Relaxed point defects in YLuAl2O6 (Pmc21)

Each is one defect in a periodic cell, named by the atoms that it adds and removes. Nearby atoms may have rearranged, and its site needn't be the most stable one. Unless it was free, the lattice is the bulk crystal's, which may come from another functional.

One interstitial Cu atom (Al16CuLu8O48Y8, charge +1), loosely relaxed in r2SCAN:
81
Lattice="0 10.2721 0 -7.3438 5.136 -5.3305 -7.3438 5.136 5.3305" pbc="T T T"
Y -7.296 14.067 -5.08
Y -7.351 8.921 -5.047
O -8.871 7.486 -3.763
O -5.999 7.478 -3.766
O -8.828 12.617 -3.788
O -5.795 12.606 -3.754
O -7.389 9.487 -2.76
Al -9.144 14.135 -2.775
O -7.323 14.553 -2.825
Al -5.499 3.849 -2.665
Al -9.201 9.012 -2.667
O -3.66 3.434 -2.519
O -11.011 8.546 -2.54
Al -5.661 9.041 -2.484
Y -7.387 6.471 -2.362
Y -7.357 11.69 -2.379
O -3.635 8.412 -2.281
O -9.479 15.723 -1.676
O -5.159 5.377 -1.563
O -9.554 10.54 -1.572
O -5.171 10.529 -1.562
O -2.201 10.503 -1.592
O -2.142 5.336 -1.53
O -8.866 7.976 -1.072
O -5.918 7.952 -1.059
O -5.844 13.1 -1.098
O -8.883 13.152 -1.127
O -13.134 18.217 -1.089
Lu -10.889 14.447 -0.643
Lu -3.681 3.931 -0.288
Lu -11.007 9.043 -0.34
Lu -3.666 9.044 -0.206
O -7.357 5.972 -0.109
O -7.371 11.185 -0.131
Al -12.858 11.554 -0.05
Al -1.838 1.295 -0.036
Al -5.511 6.439 0.001
Al -1.825 6.43 0.011
Al -9.159 6.469 0.032
Al -9.216 11.603 -0.017
Al -5.509 11.586 -0.016
Al -12.827 16.708 0.005
O -3.671 6.879 0.149
O -11.03 12.039 0.055
O -3.674 12.04 0.101
O -10.993 17.126 0.124
Y -7.387 8.979 0.314
Y -7.356 14.054 0.318
O -5.166 4.914 1.094
O -2.194 4.917 1.097
O -9.533 10.032 1.088
O -12.468 10.057 1.082
O -5.192 10.064 1.064
O -2.155 10.066 1.051
O -12.469 15.185 1.114
O -9.525 15.167 1.077
Cu -11.534 13.398 1.28
O -8.855 7.473 1.586
O -5.847 7.48 1.557
O -8.874 12.591 1.586
O -5.814 12.613 1.567
Lu -3.682 6.358 2.348
Lu -3.671 11.563 2.266
Lu -10.937 11.266 2.422
Lu -11.012 16.645 2.357
O -7.347 9.443 2.546
O -3.656 8.559 2.649
Al -5.522 8.989 2.622
O -7.338 14.53 2.566
Al -5.487 3.853 2.656
Al -9.157 8.95 2.693
Al -9.18 14.096 2.714
Y -7.335 6.47 2.93
Y -7.318 11.643 2.967
O -5.163 5.367 3.739
O -5.129 10.54 3.703
O -8.837 7.928 4.23
O -5.837 7.953 4.194
O -8.781 13.054 4.254
O -7.34 5.982 5.171
O -7.303 11.113 5.219

One interstitial Cu atom (Al16CuLu8O48Y8, charge +3), loosely relaxed in r2SCAN:
81
Lattice="0 10.2721 0 -7.3438 5.136 -5.3305 -7.3438 5.136 5.3305" pbc="T T T"
Y -7.27 8.933 -5.1
Y -7.4 13.983 -5.06
O -8.815 7.471 -3.812
O -5.778 7.481 -3.751
O -8.896 12.582 -3.783
O -5.886 12.574 -3.748
Al -9.146 8.98 -2.778
O -7.35 9.429 -2.842
Al -5.538 9.055 -2.706
Al -9.236 14.095 -2.678
O -7.43 14.488 -2.711
O -3.675 8.843 -2.555
O -11.019 13.652 -2.569
Al -5.654 14.048 -2.599
Y -7.347 6.462 -2.444
Y -7.394 11.598 -2.376
Lu -3.675 6.8 -2.305
O -5.171 5.323 -1.596
O -9.57 10.479 -1.613
O -5.235 10.545 -1.582
O -12.468 15.631 -1.582
O -9.571 15.631 -1.583
O -8.897 7.949 -1.15
O -5.755 7.913 -1.168
O -1.505 2.802 -1.082
O -5.85 13.072 -1.086
O -13.026 13.028 -1.047
O -9.008 13.03 -1.049
Lu -11.024 8.867 -0.738
Lu -11.02 14.261 -0.353
Lu -3.68 3.879 -0.295
Lu -3.674 9.215 -0.303
O -7.351 6.03 -0.173
O -7.374 11.095 -0.119
Al -1.814 1.301 -0.017
Al -9.189 6.441 -0.016
Al -5.535 6.398 -0.005
Al -1.814 6.397 -0.003
O -3.675 6.916 -0.006
Al -12.872 11.523 0.041
Al -9.165 11.526 0.041
Al -5.538 11.573 -0.017
Al -12.854 16.712 -0.016
O -3.676 11.979 0.082
O -11.021 17.163 0.129
Y -7.422 14.074 0.231
Y -7.294 8.849 0.271
O -11.018 11.538 0.458
O -5.149 4.914 1.045
O -2.204 4.913 1.047
O -12.521 15.191 1.044
O -9.518 15.19 1.043
O -12.757 9.943 1.127
O -9.273 9.95 1.138
O -5.179 10.042 1.082
O -2.172 10.04 1.079
Cu -11.016 9.983 1.437
O -5.796 7.449 1.545
O -5.886 12.608 1.516
O -8.808 7.441 1.581
O -8.916 12.62 1.579
Lu -3.676 6.354 2.284
Lu -3.674 11.417 2.285
Lu -11.019 16.541 2.312
Al -5.551 14.116 2.548
O -7.345 14.568 2.489
O -3.677 3.331 2.568
O -7.266 9.349 2.624
Al -9.156 14.194 2.626
O -11.018 8.579 2.651
Al -9.043 8.912 2.735
Al -5.458 8.959 2.654
Y -7.35 11.597 2.886
Y -7.297 6.464 2.957
O -5.126 5.341 3.713
O -9.525 10.458 3.742
O -9.461 15.684 3.749
O -8.938 13.047 4.161
O -5.799 13.081 4.176
O -7.32 5.96 5.213
O -7.345 11.159 5.157

One interstitial Cu atom (Al16CuLu8O48Y8, charge -1), loosely relaxed in r2SCAN:
81
Lattice="0 10.2721 0 -7.3438 5.136 -5.3305 -7.3438 5.136 5.3305" pbc="T T T"
Y -7.359 14.063 -5.061
Y -7.36 8.905 -5.049
O -8.836 12.586 -3.758
O -5.86 12.654 -3.796
O -5.831 7.406 -3.722
O -8.835 7.475 -3.739
O -7.328 9.428 -2.779
O -7.339 14.555 -2.773
Al -5.532 3.912 -2.722
Al -9.178 8.987 -2.661
Al -5.462 8.977 -2.663
Al -9.174 14.094 -2.685
O -3.682 3.74 -2.643
O -11.026 8.573 -2.552
O -11.026 13.583 -2.578
O -3.682 8.397 -2.441
Y -7.303 11.618 -2.378
Y -7.346 6.494 -2.329
Lu -3.682 12.006 -2.004
O -5.21 5.401 -1.558
O -2.155 5.402 -1.559
O -9.53 10.501 -1.585
O -9.511 15.603 -1.62
O -5.217 10.441 -1.409
O -2.148 10.44 -1.407
O -1.649 2.769 -1.132
O -8.833 7.939 -1.118
O -5.856 7.927 -1.069
O -1.509 7.928 -1.068
O -8.836 13.027 -1.137
O -5.716 13.039 -1.133
Lu -11.025 14.083 -0.465
Lu -3.681 4.031 -0.296
Lu -3.682 9.024 -0.269
Lu -11.027 9.056 -0.33
O -11.026 17.173 -0.24
O -7.362 5.988 -0.098
O -7.352 11.159 -0.098
Al -5.533 6.435 0.016
Al -1.831 6.435 0.015
Al -12.868 11.56 -0.003
Al -9.183 11.559 -0.003
Al -12.823 16.684 0.026
Al -9.229 16.685 0.026
Al -5.541 11.509 0.131
Al -1.824 11.51 0.132
O -11.026 11.999 0.119
O -3.682 6.844 0.171
Y -7.35 8.926 0.27
O -3.682 11.987 0.293
Y -7.345 14.041 0.281
O -9.362 14.913 0.848
O -12.687 14.917 0.853
O -12.548 10.041 1.029
O -9.504 10.039 1.028
O -5.19 4.894 1.094
O -2.173 4.893 1.093
O -5.179 9.999 1.14
O -2.186 9.998 1.14
O -8.845 7.519 1.535
Cu -11.022 15.695 1.517
O -5.872 7.451 1.572
O -8.878 12.539 1.61
O -5.873 12.611 1.591
Lu -11.026 11.412 2.321
Lu -3.681 6.293 2.353
Lu -3.682 11.519 2.516
Al -9.176 9.049 2.608
Al -5.534 8.959 2.646
O -7.369 9.42 2.558
O -7.381 14.563 2.552
Al -9.247 14.113 2.667
Al -5.53 14.123 2.67
Y -7.405 6.482 2.952
Y -7.362 11.631 3.002
O -5.179 5.364 3.747
O -5.197 10.466 3.711
O -5.871 7.891 4.194
O -5.875 13.075 4.213
O -7.356 6.023 5.233
O -7.347 11.124 5.232

One interstitial Cu atom (Al16CuLu8O48Y8, charge -3), relaxed in r2SCAN:
81
Lattice="0 10.2721 0 -7.3438 5.136 -5.3305 -7.3438 5.136 5.3305" pbc="T T T"
Y -7.245 8.952 -5.019
Y -7.403 14.095 -4.965
O -5.957 12.848 -3.83
O -8.876 7.424 -3.712
O -5.781 7.387 -3.713
O -8.841 12.601 -3.703
Al -5.535 3.904 -2.659
O -7.36 9.209 -2.655
O -7.363 14.679 -2.69
Al -9.202 8.963 -2.647
Y -7.121 11.442 -2.555
Al -9.149 14.11 -2.601
O -3.688 3.508 -2.544
O -11.015 8.469 -2.516
Al -5.352 8.856 -2.462
O -11.004 13.706 -2.434
Y -7.352 6.592 -2.284
O -3.601 8.246 -2.205
O -2.239 5.41 -1.569
O -12.453 10.474 -1.61
O -9.541 10.477 -1.595
O -5.155 5.387 -1.526
O -2.196 10.469 -1.49
O -9.525 15.656 -1.481
O -5.065 10.418 -1.33
O -5.781 13.028 -1.156
O -1.59 2.829 -1.059
O -8.772 13.048 -1.092
O -5.83 7.899 -0.988
O -8.898 7.954 -1.001
O -1.472 7.967 -1.043
O -13.19 18.441 -1.036
O -12.537 14.583 -0.488
Lu -3.646 3.946 -0.316
Lu -11.036 9.078 -0.315
Al -12.93 16.89 -0.165
O -7.326 6.029 -0.053
Lu -3.664 9.031 -0.143
O -7.324 11.081 -0.111
Al -9.128 11.49 -0.075
Lu -10.595 14.027 -0.114
Al -1.829 1.31 0.033
Al -1.849 6.44 0.009
Al -12.886 11.532 -0.041
O -11.014 11.909 0.042
Al -5.472 6.423 0.065
Al -9.222 6.471 0.079
Al -5.494 11.549 0.056
O -3.658 12.058 0.171
O -11.056 17.191 0.241
O -3.649 6.865 0.252
Y -7.291 14.087 0.263
Y -7.271 8.908 0.417
O -5.133 4.895 1.1
O -2.138 4.881 1.1
O -9.492 10.043 1.093
O -12.498 10.073 1.085
O -5.145 10.028 1.175
O -2.185 10.026 1.155
Cu -12.361 15.284 1.205
O -9.32 15.265 1.212
O -8.977 12.662 1.493
O -5.897 12.71 1.454
O -8.847 7.535 1.624
O -5.816 7.456 1.593
Lu -11.038 11.397 2.282
Lu -3.598 11.457 2.346
Lu -3.685 6.429 2.429
O -7.348 9.48 2.642
O -7.338 14.465 2.558
Lu -10.966 16.68 2.57
Al -5.48 3.843 2.658
Al -9.177 9.018 2.712
Al -9.231 14.102 2.744
Y -7.389 6.392 2.886
Y -7.402 11.717 2.893
Al -5.495 9.11 2.999
O -5.343 11.101 3.401
O -6.111 7.619 4.071
O -7.42 11.208 5.088
O -7.394 5.941 5.239

One interstitial Cu atom (Al16CuLu8O48Y8, charge -2, atomic moments summing to 0.7 μB), loosely relaxed in r2SCAN:
81
Lattice="0 10.2721 0 -7.3438 5.136 -5.3305 -7.3438 5.136 5.3305" pbc="T T T"
Y -7.264 8.923 -5.035
Y -7.386 14.067 -4.969
O -5.911 12.777 -3.824
O -8.865 7.419 -3.71
O -5.797 7.42 -3.716
O -8.837 12.595 -3.707
Al -5.524 3.887 -2.663
O -7.357 14.642 -2.701
Al -9.204 8.957 -2.64
O -7.369 9.236 -2.643
Al -9.154 14.105 -2.618
O -3.681 3.511 -2.521
O -11.014 8.471 -2.521
Y -7.156 11.465 -2.514
Al -5.454 8.888 -2.441
O -11.004 13.702 -2.414
Y -7.352 6.559 -2.287
O -3.636 8.343 -2.319
O -2.217 5.413 -1.558
O -12.448 10.478 -1.605
O -9.539 10.48 -1.586
O -5.173 5.382 -1.524
O -2.182 10.475 -1.494
O -9.512 15.645 -1.486
O -5.084 10.419 -1.328
O -5.792 13.02 -1.159
O -1.579 2.822 -1.054
O -1.488 7.957 -1.054
O -8.776 13.039 -1.097
O -8.889 7.947 -1.001
O -5.84 7.894 -0.988
O -13.197 18.443 -1.05
O -12.561 14.632 -0.474
Lu -3.646 3.947 -0.298
Lu -11.03 9.098 -0.317
Lu -3.665 9.031 -0.187
Al -12.879 16.891 -0.222
O -7.328 11.077 -0.11
Al -9.134 11.485 -0.052
Lu -10.608 14.016 -0.147
Al -1.821 1.297 0.035
O -7.339 6.018 -0.037
Al -1.835 6.432 0.018
Al -12.885 11.528 -0.034
Al -5.476 6.424 0.068
Al -9.229 6.469 0.084
Al -5.497 11.545 0.064
O -11.018 11.912 0.072
O -3.647 6.872 0.229
O -3.655 12.049 0.155
O -11.058 17.198 0.221
Y -7.278 14.073 0.26
Y -7.277 8.898 0.428
O -5.131 4.904 1.104
O -2.137 4.88 1.106
O -9.489 10.043 1.109
O -2.183 10.011 1.145
O -12.505 10.069 1.101
O -5.134 10.018 1.168
Cu -12.335 15.292 1.213
O -9.387 15.258 1.214
O -8.959 12.665 1.487
O -5.899 12.71 1.455
O -8.858 7.522 1.641
O -5.814 7.458 1.599
Lu -11.046 11.417 2.309
Lu -3.584 11.462 2.332
Lu -3.685 6.422 2.415
O -7.345 14.484 2.543
O -7.345 9.479 2.649
Lu -10.961 16.725 2.604
Al -5.479 3.849 2.653
Al -9.173 9.024 2.719
Al -9.217 14.11 2.73
Y -7.366 6.407 2.899
Y -7.4 11.715 2.9
Al -5.494 9.106 2.977
O -5.331 11.1 3.373
O -6.095 7.632 4.087
O -7.37 11.199 5.14
O -7.385 5.928 5.247

One interstitial Cu atom (Al16CuLu8O48Y8, atomic moments summing to 0.9 μB), loosely relaxed in r2SCAN:
81
Lattice="0 10.2721 0 -7.3438 5.136 -5.3305 -7.3438 5.136 5.3305" pbc="T T T"
Y -7.342 14.059 -5.056
Y -7.363 8.906 -5.044
O -8.838 12.596 -3.76
O -5.826 12.625 -3.764
O -5.842 7.409 -3.729
O -8.852 7.465 -3.746
O -7.351 9.402 -2.769
O -7.346 14.554 -2.778
Al -5.535 3.913 -2.706
Al -5.5 8.947 -2.653
Al -9.192 8.977 -2.655
Al -9.178 14.104 -2.691
O -3.682 3.741 -2.6
O -11.025 13.6 -2.592
O -3.682 8.432 -2.479
O -11.026 8.538 -2.54
Y -7.318 11.603 -2.391
Y -7.356 6.489 -2.335
Lu -3.683 11.988 -2.046
O -5.216 5.41 -1.555
O -2.15 5.411 -1.556
O -9.537 10.498 -1.583
O -9.531 15.614 -1.613
O -5.203 10.452 -1.476
O -2.163 10.452 -1.477
O -1.65 2.773 -1.128
O -8.855 7.931 -1.101
O -5.851 7.938 -1.067
O -1.514 7.939 -1.066
O -8.856 13.045 -1.123
O -5.715 13.043 -1.129
Lu -11.024 14.073 -0.477
Lu -3.681 4.075 -0.283
Lu -11.025 9.042 -0.318
Lu -3.683 9.011 -0.289
O -7.361 5.993 -0.098
O -7.352 11.15 -0.117
O -11.026 17.153 -0.071
Al -5.537 6.442 0.017
Al -1.827 6.442 0.016
Al -12.864 11.553 -0.005
Al -9.188 11.553 -0.005
Al -12.837 16.689 0.014
Al -9.215 16.689 0.014
Al -5.55 11.519 0.101
Al -1.815 11.519 0.1
O -11.026 11.995 0.127
O -3.682 6.838 0.162
O -3.682 12.017 0.212
Y -7.366 8.923 0.276
Y -7.344 14.042 0.287
O -12.699 14.974 0.922
O -9.352 14.972 0.92
O -12.546 10.034 1.041
O -9.505 10.032 1.039
O -5.185 4.9 1.102
O -2.178 4.899 1.101
O -5.166 10.015 1.116
O -2.199 10.013 1.115
Cu -11.025 15.634 1.501
O -8.881 7.488 1.567
O -5.87 7.462 1.569
O -8.867 12.544 1.602
O -5.856 12.602 1.585
Lu -11.027 11.417 2.323
Lu -3.681 6.303 2.36
Lu -3.682 11.496 2.435
Al -9.173 9.049 2.625
Al -5.53 8.968 2.64
O -7.363 9.419 2.553
O -7.358 14.538 2.562
Al -9.208 14.083 2.678
Al -5.515 14.113 2.676
Y -7.389 6.467 2.94
Y -7.352 11.625 2.996
O -5.171 5.362 3.749
O -5.177 10.477 3.719
O -5.852 7.908 4.207
O -5.853 13.066 4.229
O -7.357 6.014 5.214
O -7.347 11.129 5.232

One interstitial Cu atom (Al16CuLu8O48Y8, charge +2, atomic moments summing to 1 μB), loosely relaxed in r2SCAN:
81
Lattice="0 10.2721 0 -7.3438 5.136 -5.3305 -7.3438 5.136 5.3305" pbc="T T T"
Y -7.307 14.096 -5.054
Y -7.318 8.932 -5.048
O -8.843 7.488 -3.765
O -8.837 12.625 -3.786
O -5.661 7.485 -3.741
O -5.812 12.586 -3.743
O -7.348 9.412 -2.781
O -7.333 14.576 -2.814
Al -9.196 8.995 -2.682
Al -9.15 14.138 -2.744
O -11.021 8.537 -2.567
Al -5.55 14.067 -2.633
O -3.677 3.463 -2.501
Al -5.56 9.046 -2.539
Y -7.346 6.505 -2.371
Y -7.373 11.636 -2.377
O -3.678 8.618 -2.285
O -9.512 15.711 -1.659
O -9.533 10.514 -1.592
O -5.213 10.567 -1.571
O -5.218 5.327 -1.522
O -2.139 5.331 -1.524
O -5.896 7.939 -1.08
O -8.886 7.963 -1.083
O -8.88 13.129 -1.136
O -5.874 13.081 -1.091
O -13.157 18.235 -1.084
Lu -11.02 14.495 -0.67
Lu -11.021 9.008 -0.371
Lu -3.676 3.923 -0.239
Lu -3.679 9.042 -0.152
O -7.381 5.983 -0.117
O -7.399 11.181 -0.093
Al -12.827 11.567 -0.058
Al -9.216 11.565 -0.061
O -11.021 12.074 -0.069
Al -1.824 1.32 -0.016
Al -5.523 6.437 0.014
Al -1.831 6.436 0.014
Al -9.184 6.451 0.014
Al -5.53 11.593 -0.014
Al -12.858 16.725 0.011
O -3.677 6.873 0.134
O -3.677 12.045 0.112
O -11.021 17.107 0.12
Y -7.389 8.959 0.275
Y -7.379 14.069 0.282
O -5.171 4.926 1.106
O -2.181 4.923 1.105
O -12.472 10.025 1.069
O -9.571 10.027 1.069
O -5.204 10.078 1.058
O -2.149 10.076 1.056
O -12.453 15.13 1.084
O -9.587 15.131 1.081
Cu -11.016 13.199 1.358
O -5.859 7.491 1.543
O -8.885 7.452 1.587
O -9.04 12.622 1.589
O -5.854 12.628 1.565
Lu -3.677 11.558 2.264
Lu -3.676 6.363 2.352
Lu -11.02 16.637 2.367
O -7.365 9.441 2.516
Lu -11.024 11.049 2.473
Al -5.503 3.861 2.65
O -3.677 8.584 2.626
Al -5.548 9.003 2.588
O -7.351 14.55 2.551
Al -9.148 8.932 2.698
Al -9.136 14.182 2.793
Y -7.325 6.502 2.952
Y -7.35 11.642 2.958
O -5.165 5.379 3.741
O -5.185 10.573 3.674
O -9.485 15.702 3.758
O -8.824 7.948 4.241
O -5.819 7.991 4.192
O -8.801 13.076 4.252
O -7.301 6.045 5.235
O -7.317 11.117 5.212
